Relaxed surfaces of LuS (P-6m2)

Miller indices refer to the conventional cell with roughly a = 3.6 Å, c = 3.4 Å. A slab's termination, or an adsorbate's site, needn't be the most stable one. Unless it was free, the lattice is the bulk crystal's, which may come from another functional.

A (10-11) slab (7 Lu and 7 S atoms, net moment 4.4 μB), relaxed in r2SCAN with the first 6 atoms held:
14
Lattice="3.616 0 0 1.808 4.7345 0 0 0 29.7235" pbc="T T F"
S 1.808 0.641 12.317
Lu 3.616 2.663 12.709
S 1.808 3.304 14.666
Lu 1.808 0.592 15.057
S 3.616 1.233 17.015
Lu 1.808 3.255 17.406
S 3.616 0.087 7.595
Lu 1.808 1.949 8.111
S 3.616 2.71 9.948
Lu 3.616 0.003 10.356
S 3.616 3.908 19.347
Lu 3.616 1.206 19.79
S 1.808 1.851 21.757
Lu 3.616 3.913 21.989

A (20-21) slab (8 Lu and 8 S atoms, net moment 4 μB), relaxed in r2SCAN with the first 8 atoms held:
16
Lattice="3.616 0 0 1.808 7.7616 0 0 0 25.5074" pbc="T T F"
Lu 3.616 6.498 10.485
S 1.808 4.452 10.724
Lu 1.808 1.986 11.918
S 1.808 7.701 12.157
Lu 1.808 5.235 13.351
S 3.616 3.189 13.589
Lu 3.616 0.722 14.783
S 3.616 6.438 15.022
Lu 1.808 7.479 7.807
S 3.616 5.604 7.854
S 1.808 1.289 9.083
Lu 3.616 3.29 9.143
Lu 3.616 3.967 16.284
S 1.808 1.892 16.521
Lu 3.616 7.172 17.481
S 1.808 5.274 17.868
